Relaxed structures from a DFT study of the gas-phase reaction HfCl4 + Si(OH)(NH2)3 → Hf(OSi(NH2)3)Cl3 + HCl; second reactant: a molecular model of a silanol on nitride, surface modeled: silicon nitride

They can include metastable forms and fragments. Learned potentials proposed many of the starting structures.

A free molecule (3 Cl, 6 H, 1 Hf, 3 N, 1 O and 1 Si atoms, singlet), relaxed in ωB97X-D3(BJ):
15
pbc="F F F"
Hf 0.5 -1.042 -1.809
Cl 2.341 -2.103 -2.822
Cl -0.873 -2.907 -1.303
Cl -0.096 0.511 -3.495
N -0.331 -0.46 2.108
H 0.229 -0.404 2.945
H -0.789 -1.357 2.038
Si 0.172 0.367 0.714
N 0.583 1.959 1.09
H 0.098 2.521 1.768
H 1.336 2.44 0.627
N -1.133 0.145 -0.485
H -1.951 -0.38 -0.202
H -1.439 0.991 -0.953
O 1.353 -0.281 -0.221

The reactants' complex (4 Cl, 7 H, 1 Hf, 3 N, 1 O and 1 Si atoms, singlet), relaxed in ωB97X-D3(BJ):
17
pbc="F F F"
Hf -1.534 0.006 -1.511
Cl -3.842 -0.34 -1.281
Cl -0.894 -2.314 -1.653
Cl -1.517 2.247 -0.539
Cl -1.101 0.666 -3.73
N 1.863 -1.266 0.85
H 2.13 -1.571 1.772
H 1.996 -1.977 0.147
Si 0.77 -0.013 0.58
N 1.129 1.33 1.528
H 2.072 1.534 1.818
H 0.526 2.14 1.533
N -0.945 -0.425 0.736
H -1.123 -1.398 0.96
H -1.477 0.178 1.354
O 0.735 0.232 -1.085
H 1.211 0.972 -1.479
